Relaxed structures from a DFT study of the ligand transfer F* + Hhfac → hfac* + HF, which hands hfac to a top Al atom (originally bonded to 6 F) on α-AlF3(01-12) at its sixfold site

They can include metastable forms and reference structures, such as a clean host or a free molecule. Learned potentials proposed many of the starting structures, and made any amorphous part.

A slab (Al48C5F150H2O2), relaxed in r2SCAN+rVV10 with the first 56 atoms held:
207
Lattice="13.872 0 0 0.5614 13.8607 0 0 0 27.5" pbc="T T F"
F 6.68 0.451 6
F 13.616 0.451 6.001
F 3.353 3.916 6
F 10.285 3.914 6.001
F 6.958 7.379 6.001
F 13.898 7.383 6
F 3.633 10.847 6
F 10.57 10.849 6
F 1.965 0.369 7.363
F 8.901 0.369 7.363
F 3.991 1.794 7.396
F 10.927 1.794 7.397
F 5.574 3.834 7.363
F 12.509 3.834 7.362
F 0.663 5.26 7.395
F 7.6 5.259 7.396
F 2.246 7.3 7.363
F 9.181 7.299 7.362
F 4.272 8.725 7.396
F 11.207 8.725 7.395
F 5.854 10.765 7.363
F 12.791 10.765 7.363
F 0.944 12.19 7.396
F 7.88 12.19 7.396
Al 0.153 0.141 7.579
Al 7.089 0.141 7.579
Al 3.762 3.606 7.579
Al 10.697 3.606 7.58
Al 0.434 7.072 7.579
Al 7.37 7.071 7.579
Al 4.042 10.536 7.579
Al 10.978 10.537 7.579
Al 3.605 0.18 7.966
Al 10.541 0.18 7.967
Al 0.277 3.646 7.966
Al 7.214 3.645 7.967
Al 3.886 7.111 7.966
Al 10.822 7.111 7.965
Al 0.559 10.576 7.966
Al 7.494 10.576 7.966
F 6.93 1.913 8.076
F 13.866 1.913 8.076
F 2.002 3.298 8.083
F 8.938 3.297 8.086
F 3.603 5.378 8.076
F 10.539 5.378 8.075
F 5.611 6.763 8.085
F 12.546 6.763 8.082
F 7.211 8.843 8.075
F 14.147 8.843 8.077
F 2.283 10.227 8.084
F 9.219 10.228 8.083
F 3.883 12.308 8.076
F 10.819 12.308 8.077
F 5.891 13.693 8.084
F 12.827 13.693 8.084
F 4.142 3.338 9.42
F 0.815 6.804 9.421
F 7.746 6.807 9.423
F 4.421 10.27 9.424
F 11.358 10.265 9.417
F 1.097 13.729 9.419
F 8.028 13.733 9.422
F 11.054 3.361 9.468
F 3.297 0.603 9.616
F 10.222 0.608 9.61
F 6.922 4.071 9.619
F 13.841 4.069 9.614
F 3.57 7.537 9.614
F 10.507 7.521 9.616
F 7.178 11.001 9.614
F 14.118 10.999 9.615
F 5.461 0.6 10.885
F 12.396 0.587 10.876
F 0.683 2.01 10.871
F 7.606 2.015 10.883
F 2.134 4.064 10.866
F 4.275 5.483 10.88
F 11.21 5.474 10.943
F 5.733 7.532 10.873
F 12.674 7.528 10.865
F 0.946 8.945 10.884
F 7.879 8.949 10.879
F 2.411 10.993 10.878
F 9.343 10.996 10.873
F 4.56 12.411 10.883
F 11.493 12.407 10.855
F 9.074 4.067 10.956
Al 0.279 0.276 11.131
Al 7.213 0.277 11.137
Al 3.881 3.742 11.135
Al 0.55 7.203 11.137
Al 7.485 7.208 11.14
Al 4.162 10.672 11.139
Al 11.097 10.672 11.13
Al 10.826 3.736 11.239
Al 10.678 0.273 11.331
Al 0.422 3.741 11.348
Al 4.022 7.211 11.349
Al 10.958 7.209 11.348
Al 0.697 10.674 11.349
Al 7.631 10.676 11.348
Al 3.748 0.28 11.352
Al 7.354 3.748 11.359
F 3.494 2.042 11.615
F 10.431 2.016 11.631
F 5.595 3.42 11.599
F 12.559 3.395 11.617
F 7.092 5.514 11.616
F 14.043 5.506 11.614
F 2.269 6.889 11.611
F 9.2 6.898 11.614
F 3.773 8.975 11.615
F 10.707 8.979 11.599
F 5.878 10.353 11.614
F 12.814 10.355 11.611
F 7.38 12.439 11.614
F 14.324 12.437 11.614
F 2.557 13.81 11.611
F 9.487 13.804 11.605
F 6.928 0.739 12.881
F 13.848 0.741 12.863
F 3.57 4.204 12.871
F 7.161 7.679 12.874
F 14.115 7.667 12.877
F 3.857 11.138 12.878
F 10.79 11.155 12.863
F 10.586 4.127 12.996
F 4.146 0.009 13.071
F 0.845 3.476 13.061
F 7.702 3.472 13.075
F 4.409 6.938 13.07
F 11.373 6.975 13.053
F 1.091 10.401 13.069
F 8.019 10.397 13.068
F 11.601 13.811 13.052
F 2.137 0.64 14.403
F 4.278 2.143 14.424
F 11.184 2.073 14.366
F 5.714 4.116 14.401
F 12.708 4.096 14.397
F 7.863 5.622 14.44
F 2.394 7.571 14.415
F 9.323 7.596 14.362
F 4.543 9.074 14.412
F 11.506 9.09 14.355
F 6.01 11.025 14.437
F 12.953 11.05 14.409
F 1.255 12.535 14.4
F 8.155 12.534 14.384
Al 0.401 0.408 14.504
Al 7.3 0.407 14.534
Al 3.981 3.882 14.519
F 0.942 5.615 14.454
Al 0.65 7.353 14.527
Al 7.588 7.355 14.518
Al 4.265 10.81 14.525
Al 11.21 10.811 14.504
F 9.054 0.612 14.553
Al 10.965 3.834 14.769
Al 3.888 0.397 14.913
Al 10.841 0.374 14.851
Al 0.555 3.857 14.899
Al 7.475 3.865 14.906
Al 4.158 7.327 14.91
Al 11.089 7.35 14.867
Al 0.843 10.798 14.907
Al 7.782 10.791 14.906
F 12.637 0.05 15.04
F 5.681 0.066 15.107
F 0.257 2.047 15.108
F 7.147 2.051 15.123
F 2.359 3.548 15.094
F 9.23 3.538 15.065
F 3.847 5.528 15.129
F 10.787 5.59 15.066
F 5.958 7.037 15.099
F 12.898 7.045 15.111
F 0.531 9.003 15.132
F 7.467 8.998 15.143
F 2.64 10.485 15.105
F 9.585 10.486 15.08
F 4.135 12.457 15.128
F 11.081 12.452 15.14
F 10.779 7.847 16.427
F 3.589 0.807 16.497
F 10.714 0.753 16.516
O 11.378 3.432 16.547
F 0.312 4.216 16.517
F 7.137 4.251 16.492
F 3.861 7.742 16.494
F 0.545 11.232 16.485
F 7.523 11.239 16.488
H 12.042 1.183 17.134
F 9.654 5.291 17.451
O 12.955 1.194 17.561
C 11.466 3.78 17.745
C 10.671 5.002 18.253
F 11.49 6.052 18.342
F 1.533 1.683 18.531
C 13.111 2.108 18.459
C 12.323 3.205 18.694
C 0.469 1.824 19.32
F 10.183 4.75 19.476
H 12.477 3.748 19.615
F 0.294 0.69 20.007
F 0.7 2.81 20.187

A slab (Al48C5F150H2O2), relaxed in r2SCAN+rVV10 with the first 56 atoms held:
207
Lattice="13.872 0 0 0.5614 13.8607 0 0 0 27.5" pbc="T T F"
F 6.68 0.451 6
F 13.616 0.451 6.001
F 3.353 3.916 6
F 10.285 3.914 6.001
F 6.958 7.379 6.001
F 13.898 7.383 6
F 3.633 10.847 6
F 10.57 10.849 6
F 1.965 0.369 7.363
F 8.901 0.369 7.363
F 3.991 1.794 7.396
F 10.927 1.794 7.397
F 5.574 3.834 7.363
F 12.509 3.834 7.362
F 0.663 5.26 7.395
F 7.6 5.259 7.396
F 2.246 7.3 7.363
F 9.181 7.299 7.362
F 4.272 8.725 7.396
F 11.207 8.725 7.395
F 5.854 10.765 7.363
F 12.791 10.765 7.363
F 0.944 12.19 7.396
F 7.88 12.19 7.396
Al 0.153 0.141 7.579
Al 7.089 0.141 7.579
Al 3.762 3.606 7.579
Al 10.697 3.606 7.58
Al 0.434 7.072 7.579
Al 7.37 7.071 7.579
Al 4.042 10.536 7.579
Al 10.978 10.537 7.579
Al 3.605 0.18 7.966
Al 10.541 0.18 7.967
Al 0.277 3.646 7.966
Al 7.214 3.645 7.967
Al 3.886 7.111 7.966
Al 10.822 7.111 7.965
Al 0.559 10.576 7.966
Al 7.494 10.576 7.966
F 6.93 1.913 8.076
F 13.866 1.913 8.076
F 2.002 3.298 8.083
F 8.938 3.297 8.086
F 3.603 5.378 8.076
F 10.539 5.378 8.075
F 5.611 6.763 8.085
F 12.546 6.763 8.082
F 7.211 8.843 8.075
F 14.147 8.843 8.077
F 2.283 10.227 8.084
F 9.219 10.228 8.083
F 3.883 12.308 8.076
F 10.819 12.308 8.077
F 5.891 13.693 8.084
F 12.827 13.693 8.084
F 4.139 3.34 9.424
F 11.076 3.339 9.42
F 0.816 6.798 9.417
F 7.747 6.804 9.422
F 4.427 10.267 9.415
F 1.096 13.734 9.421
F 8.027 13.738 9.425
F 11.337 10.294 9.469
F 3.29 0.607 9.614
F 10.23 0.585 9.62
F 6.897 4.071 9.615
F 13.836 4.066 9.615
F 3.574 7.533 9.616
F 10.509 7.528 9.616
F 7.2 11.006 9.616
F 14.109 11.007 9.608
F 2.412 10.994 10.842
F 5.453 0.602 10.874
F 12.395 0.598 10.873
F 0.666 2.012 10.885
F 7.599 2.02 10.88
F 2.129 4.059 10.879
F 9.062 4.068 10.876
F 4.275 5.482 10.886
F 11.214 5.476 10.875
F 5.738 7.529 10.882
F 12.676 7.518 10.873
F 0.96 8.942 10.869
F 7.885 8.947 10.877
F 9.356 11.001 10.946
F 4.556 12.414 10.877
F 11.494 12.406 10.959
Al 0.27 0.273 11.136
Al 7.206 0.279 11.141
Al 3.881 3.742 11.14
Al 10.815 3.743 11.135
Al 0.555 7.203 11.128
Al 7.493 7.209 11.138
Al 4.16 10.673 11.127
Al 11.104 10.666 11.241
Al 3.743 0.281 11.348
Al 0.414 3.741 11.349
Al 7.35 3.748 11.35
Al 0.7 10.675 11.326
Al 10.678 0.281 11.358
Al 4.025 7.212 11.352
Al 10.962 7.203 11.353
Al 7.636 10.679 11.351
F 3.493 2.044 11.617
F 10.423 2.05 11.599
F 5.596 3.423 11.614
F 12.533 3.419 11.611
F 7.098 5.51 11.613
F 14.043 5.503 11.611
F 2.272 6.884 11.611
F 9.206 6.876 11.612
F 10.711 8.949 11.63
F 3.772 8.975 11.611
F 12.842 10.328 11.619
F 5.875 10.353 11.594
F 7.373 12.444 11.616
F 14.326 12.437 11.61
F 2.551 13.817 11.61
F 9.481 13.829 11.621
F 13.839 0.724 12.882
F 6.885 0.754 12.875
F 3.571 4.208 12.878
F 10.508 4.209 12.873
F 7.19 7.672 12.875
F 14.119 7.663 12.86
F 3.825 11.138 12.858
F 1.14 10.431 13.038
F 10.858 11.048 13
F 4.131 0.007 13.069
F 11.086 0.07 13.068
F 0.806 3.457 13.068
F 7.737 3.473 13.07
F 4.411 6.945 13.075
F 11.344 6.901 13.072
F 8.01 10.396 13.061
F 5.99 11.044 14.301
F 2.114 0.637 14.405
F 9.042 0.682 14.405
F 4.26 2.144 14.418
F 11.212 2.162 14.426
F 5.723 4.099 14.424
F 12.668 4.109 14.41
F 0.953 5.595 14.374
F 7.867 5.61 14.398
F 2.401 7.554 14.433
F 11.479 9.023 14.396
F 4.543 9.076 14.428
F 12.995 11.059 14.382
F 8.15 12.558 14.414
Al 0.371 0.434 14.534
Al 7.306 0.43 14.521
Al 3.982 3.881 14.525
Al 10.921 3.89 14.521
Al 0.661 7.324 14.501
Al 7.587 7.348 14.526
F 9.332 7.556 14.476
Al 4.266 10.815 14.499
F 1.226 12.548 14.522
Al 0.839 10.786 14.839
Al 11.246 10.774 14.776
Al 3.88 0.396 14.907
Al 10.805 0.415 14.899
Al 0.556 3.87 14.904
Al 7.491 3.868 14.91
Al 4.167 7.326 14.921
Al 11.113 7.326 14.91
Al 7.741 10.802 14.873
F 0.529 8.993 15.036
F 11.05 12.523 15.045
F 5.677 0.105 15.1
F 12.622 0.114 15.114
F 0.254 2.075 15.144
F 7.17 2.074 15.14
F 2.355 3.558 15.1
F 9.291 3.565 15.092
F 3.855 5.525 15.136
F 10.8 5.525 15.142
F 5.961 7.012 15.101
F 12.923 7.001 15.105
F 7.429 8.993 15.115
F 2.634 10.492 15.083
F 9.502 10.483 15.102
F 4.14 12.452 15.126
F 7.292 11.22 16.423
F 3.566 0.801 16.49
F 10.525 0.831 16.489
F 0.271 4.315 16.482
F 7.21 4.301 16.492
F 3.874 7.742 16.505
F 10.865 7.691 16.526
F 0.572 11.023 16.511
O 11.735 10.448 16.559
H 13.949 9.731 17.196
F 9.753 12.081 17.363
O 13.925 8.843 17.666
C 11.329 10.344 17.74
F 9.037 10.211 18.226
C 10.048 11.082 18.185
C 12.994 8.731 18.554
F 13.387 6.436 18.745
C 11.888 9.521 18.729
F 10.214 11.586 19.415
C 13.264 7.543 19.477
H 11.318 9.387 19.636
F 0.53 7.74 20.15
F 12.278 7.37 20.359

A slab (Al48C5F150H2O2), relaxed in r2SCAN+rVV10 with the first 56 atoms held:
207
Lattice="13.872 0 0 0.5614 13.8607 0 0 0 27.5" pbc="T T F"
F 6.68 0.451 6
F 13.616 0.451 6.001
F 3.353 3.916 6
F 10.285 3.914 6.001
F 6.958 7.379 6.001
F 13.898 7.383 6
F 3.633 10.847 6
F 10.57 10.849 6
F 1.965 0.369 7.363
F 8.901 0.369 7.363
F 3.991 1.794 7.396
F 10.927 1.794 7.397
F 5.574 3.834 7.363
F 12.509 3.834 7.362
F 0.663 5.26 7.395
F 7.6 5.259 7.396
F 2.246 7.3 7.363
F 9.181 7.299 7.362
F 4.272 8.725 7.396
F 11.207 8.725 7.395
F 5.854 10.765 7.363
F 12.791 10.765 7.363
F 0.944 12.19 7.396
F 7.88 12.19 7.396
Al 0.153 0.141 7.579
Al 7.089 0.141 7.579
Al 3.762 3.606 7.579
Al 10.697 3.606 7.58
Al 0.434 7.072 7.579
Al 7.37 7.071 7.579
Al 4.042 10.536 7.579
Al 10.978 10.537 7.579
Al 3.605 0.18 7.966
Al 10.541 0.18 7.967
Al 0.277 3.646 7.966
Al 7.214 3.645 7.967
Al 3.886 7.111 7.966
Al 10.822 7.111 7.965
Al 0.559 10.576 7.966
Al 7.494 10.576 7.966
F 6.93 1.913 8.076
F 13.866 1.913 8.076
F 2.002 3.298 8.083
F 8.938 3.297 8.086
F 3.603 5.378 8.076
F 10.539 5.378 8.075
F 5.611 6.763 8.085
F 12.546 6.763 8.082
F 7.211 8.843 8.075
F 14.147 8.843 8.077
F 2.283 10.227 8.084
F 9.219 10.228 8.083
F 3.883 12.308 8.076
F 10.819 12.308 8.077
F 5.891 13.693 8.084
F 12.827 13.693 8.084
F 4.141 3.34 9.42
F 0.813 6.807 9.423
F 7.745 6.807 9.422
F 4.42 10.272 9.424
F 11.359 10.259 9.414
F 1.103 13.728 9.417
F 8.021 13.74 9.436
F 11.056 3.358 9.464
F 3.302 0.603 9.618
F 10.216 0.613 9.604
F 6.921 4.066 9.619
F 13.845 4.072 9.614
F 3.569 7.539 9.614
F 10.508 7.52 9.617
F 7.175 11 9.614
F 14.114 11.001 9.615
F 11.494 12.401 10.84
F 5.463 0.599 10.911
F 12.4 0.589 10.851
F 0.686 2.01 10.871
F 7.606 2.011 10.907
F 2.136 4.07 10.867
F 4.275 5.488 10.882
F 11.21 5.474 10.939
F 5.731 7.537 10.875
F 12.672 7.528 10.87
F 7.878 8.948 10.878
F 0.943 8.95 10.884
F 2.406 10.996 10.877
F 9.342 10.992 10.868
F 4.557 12.414 10.887
F 9.074 4.06 10.95
Al 0.278 0.279 11.128
Al 3.881 3.746 11.136
Al 0.548 7.205 11.139
Al 7.484 7.208 11.139
Al 4.159 10.676 11.138
Al 11.094 10.669 11.124
Al 7.217 0.273 11.166
Al 10.827 3.733 11.232
Al 10.685 0.269 11.311
Al 0.425 3.743 11.349
Al 4.02 7.216 11.35
Al 0.693 10.678 11.348
Al 7.629 10.673 11.346
Al 3.746 0.285 11.356
Al 7.352 3.748 11.357
Al 10.957 7.206 11.354
F 3.49 2.046 11.616
F 10.44 2.008 11.629
F 5.592 3.422 11.597
F 12.563 3.391 11.607
F 7.089 5.516 11.608
F 14.044 5.507 11.617
F 2.267 6.894 11.613
F 9.198 6.897 11.616
F 3.769 8.98 11.615
F 10.706 8.979 11.601
F 5.875 10.353 11.615
F 12.81 10.359 11.615
F 7.383 12.43 11.62
F 14.32 12.442 11.613
F 2.552 13.816 11.616
F 9.502 13.793 11.606
F 6.944 0.702 12.917
F 13.827 0.745 12.868
F 3.584 4.212 12.875
F 7.163 7.678 12.874
F 14.114 7.682 12.875
F 3.842 11.144 12.876
F 10.779 11.153 12.863
F 10.589 4.126 12.978
F 11.668 13.781 13.017
F 4.125 0.01 13.078
F 0.861 3.462 13.055
F 7.682 3.491 13.071
F 4.405 6.953 13.073
F 11.361 6.983 13.063
F 1.079 10.414 13.073
F 8.026 10.39 13.067
F 11.225 2.056 14.323
F 12.723 4.122 14.325
F 2.122 0.643 14.429
F 9.097 0.633 14.399
F 4.27 2.149 14.419
F 0.961 5.628 14.414
F 7.86 5.625 14.444
F 2.391 7.597 14.424
F 9.318 7.608 14.398
F 4.538 9.089 14.424
F 11.485 9.087 14.393
F 6.002 11.041 14.399
F 12.934 11.051 14.416
F 8.179 12.519 14.398
F 1.216 12.552 14.409
Al 0.384 0.429 14.509
Al 3.977 3.89 14.527
F 5.714 4.123 14.467
Al 0.647 7.358 14.523
Al 7.584 7.356 14.52
Al 4.257 10.823 14.521
Al 11.194 10.807 14.501
Al 7.336 0.394 14.596
Al 10.992 3.838 14.749
Al 10.849 0.386 14.772
Al 3.894 0.405 14.912
Al 0.547 3.88 14.887
Al 7.498 3.863 14.906
Al 4.152 7.338 14.914
Al 11.085 7.328 14.895
Al 0.829 10.804 14.909
Al 7.762 10.791 14.895
F 9.246 3.509 15.012
F 5.68 0.066 15.095
F 12.618 0.079 15.105
F 0.235 2.059 15.13
F 7.157 2.064 15.098
F 2.354 3.555 15.096
F 3.833 5.542 15.127
F 10.751 5.585 15.061
F 5.952 7.041 15.101
F 12.9 7.036 15.103
F 0.518 9.011 15.133
F 7.451 9.003 15.136
F 2.627 10.505 15.105
F 9.577 10.506 15.111
F 4.132 12.462 15.138
F 11.081 12.478 15.117
F 11.341 3.489 16.413
F 3.612 0.814 16.501
O 10.611 0.835 16.54
F 7.24 4.223 16.516
F 0.288 4.271 16.485
F 3.864 7.757 16.5
F 10.804 7.795 16.472
F 0.522 11.248 16.488
F 7.451 11.215 16.479
F 7.904 0.151 16.685
H 11.998 2.752 17.343
F 9.712 12.383 17.46
C 10.042 0.688 17.651
C 9.36 13.633 17.692
O 12.468 2.389 18.205
F 8.682 13.708 18.815
C 10.513 1.146 18.874
C 11.74 1.784 19.049
H 9.984 0.844 19.764
F 13.575 1.128 20.347
C 12.402 1.755 20.437
F 12.608 2.999 20.865
F 11.646 1.118 21.335

A slab (Al48C5F149HO2), relaxed in r2SCAN+rVV10 with the first 56 atoms held:
205
Lattice="13.872 0 0 0.5614 13.8607 0 0 0 27.5" pbc="T T F"
F 6.68 0.451 6
F 13.616 0.451 6.001
F 3.353 3.916 6
F 10.285 3.914 6.001
F 6.958 7.379 6.001
F 13.898 7.383 6
F 3.633 10.847 6
F 10.57 10.849 6
F 1.965 0.369 7.363
F 8.901 0.369 7.363
F 3.991 1.794 7.396
F 10.927 1.794 7.397
F 5.574 3.834 7.363
F 12.509 3.834 7.362
F 0.663 5.26 7.395
F 7.6 5.259 7.396
F 2.246 7.3 7.363
F 9.181 7.299 7.362
F 4.272 8.725 7.396
F 11.207 8.725 7.395
F 5.854 10.765 7.363
F 12.791 10.765 7.363
F 0.944 12.19 7.396
F 7.88 12.19 7.396
Al 0.153 0.141 7.579
Al 7.089 0.141 7.579
Al 3.762 3.606 7.579
Al 10.697 3.606 7.58
Al 0.434 7.072 7.579
Al 7.37 7.071 7.579
Al 4.042 10.536 7.579
Al 10.978 10.537 7.579
Al 3.605 0.18 7.966
Al 10.541 0.18 7.967
Al 0.277 3.646 7.966
Al 7.214 3.645 7.967
Al 3.886 7.111 7.966
Al 10.822 7.111 7.965
Al 0.559 10.576 7.966
Al 7.494 10.576 7.966
F 6.93 1.913 8.076
F 13.866 1.913 8.076
F 2.002 3.298 8.083
F 8.938 3.297 8.086
F 3.603 5.378 8.076
F 10.539 5.378 8.075
F 5.611 6.763 8.085
F 12.546 6.763 8.082
F 7.211 8.843 8.075
F 14.147 8.843 8.077
F 2.283 10.227 8.084
F 9.219 10.228 8.083
F 3.883 12.308 8.076
F 10.819 12.308 8.077
F 5.891 13.693 8.084
F 12.827 13.693 8.084
F 4.142 3.338 9.42
F 0.813 6.804 9.423
F 7.746 6.809 9.424
F 4.421 10.27 9.424
F 11.357 10.266 9.419
F 1.098 13.728 9.419
F 8.028 13.734 9.423
F 11.057 3.358 9.461
F 3.294 0.604 9.616
F 10.22 0.605 9.61
F 6.92 4.072 9.618
F 13.846 4.068 9.615
F 3.57 7.537 9.614
F 10.509 7.522 9.617
F 7.18 11.002 9.615
F 14.117 10.998 9.616
F 5.461 0.6 10.885
F 12.396 0.586 10.867
F 0.684 2.007 10.876
F 7.607 2.016 10.882
F 2.136 4.064 10.872
F 9.074 4.065 10.95
F 4.275 5.484 10.88
F 11.212 5.476 10.935
F 5.733 7.534 10.873
F 12.674 7.526 10.869
F 0.946 8.944 10.888
F 7.88 8.951 10.882
F 2.409 10.992 10.879
F 9.344 10.999 10.878
F 4.557 12.413 10.88
F 11.492 12.405 10.859
Al 0.277 0.273 11.13
Al 7.213 0.279 11.138
Al 3.883 3.743 11.136
Al 0.549 7.201 11.14
Al 7.485 7.21 11.141
Al 4.162 10.673 11.139
Al 11.096 10.67 11.133
Al 10.828 3.735 11.225
Al 3.745 0.281 11.35
Al 10.68 0.271 11.329
Al 4.022 7.212 11.348
Al 0.425 3.738 11.35
Al 7.353 3.75 11.357
Al 10.958 7.209 11.352
Al 0.695 10.671 11.35
Al 7.631 10.678 11.35
F 3.493 2.042 11.615
F 10.434 2.015 11.624
F 5.595 3.419 11.597
F 12.561 3.392 11.61
F 7.091 5.515 11.613
F 14.045 5.502 11.619
F 2.27 6.887 11.61
F 9.2 6.896 11.615
F 3.773 8.976 11.615
F 10.705 8.979 11.6
F 5.878 10.356 11.615
F 12.813 10.354 11.613
F 7.38 12.442 11.616
F 14.322 12.436 11.614
F 2.553 13.812 11.615
F 9.489 13.805 11.61
F 6.927 0.745 12.881
F 13.827 0.736 12.868
F 3.584 4.206 12.876
F 7.162 7.682 12.875
F 14.115 7.661 12.88
F 3.854 11.143 12.875
F 10.794 11.145 12.873
F 10.589 4.132 12.971
F 11.622 13.802 13.048
F 4.143 0.006 13.068
F 0.853 3.465 13.063
F 7.685 3.475 13.075
F 4.41 6.94 13.068
F 11.366 6.988 13.059
F 1.083 10.401 13.072
F 8.021 10.405 13.072
F 11.21 2.067 14.316
F 2.127 0.635 14.399
F 4.273 2.142 14.41
F 12.718 4.105 14.365
F 7.86 5.627 14.431
F 2.39 7.574 14.407
F 9.318 7.613 14.38
F 4.546 9.078 14.405
F 11.495 9.089 14.404
F 6.008 11.036 14.428
F 12.948 11.048 14.431
F 1.232 12.535 14.403
F 8.161 12.544 14.392
Al 0.391 0.407 14.503
Al 7.304 0.415 14.532
F 9.066 0.624 14.525
Al 3.981 3.882 14.528
F 5.719 4.108 14.463
F 0.95 5.61 14.465
Al 0.646 7.346 14.531
Al 7.585 7.361 14.522
Al 4.265 10.813 14.522
Al 11.205 10.813 14.52
Al 10.978 3.838 14.731
Al 10.847 0.391 14.836
Al 3.886 0.398 14.905
Al 0.555 3.853 14.897
Al 7.496 3.867 14.913
Al 4.154 7.332 14.906
Al 11.081 7.335 14.89
Al 0.842 10.789 14.911
Al 7.776 10.8 14.91
F 9.247 3.519 15.023
F 10.744 5.585 15.038
F 5.68 0.074 15.099
F 12.631 0.067 15.099
F 0.246 2.038 15.124
F 7.161 2.051 15.138
F 2.359 3.544 15.099
F 3.84 5.533 15.126
F 5.954 7.039 15.1
F 12.894 7.032 15.107
F 0.526 8.997 15.135
F 7.456 9.008 15.144
F 2.64 10.484 15.096
F 9.579 10.502 15.097
F 4.131 12.459 15.126
F 11.078 12.47 15.131
F 3.587 0.814 16.487
O 11.335 3.504 16.485
F 0.291 4.186 16.513
F 7.237 4.259 16.511
F 3.852 7.757 16.486
F 10.778 7.786 16.465
F 0.569 11.222 16.493
F 7.504 11.253 16.488
O 10.611 0.83 16.554
C 11.129 0.911 17.715
C 11.677 3.288 17.658
F 12.162 5.611 17.806
F 12.277 12.506 17.83
C 11.662 2.036 18.301
C 12.049 4.51 18.528
C 11.62 13.459 18.506
F 10.343 13.076 18.628
F 13.177 4.293 19.205
H 12.015 1.978 19.319
F 11.057 4.69 19.424
F 12.153 13.556 19.723
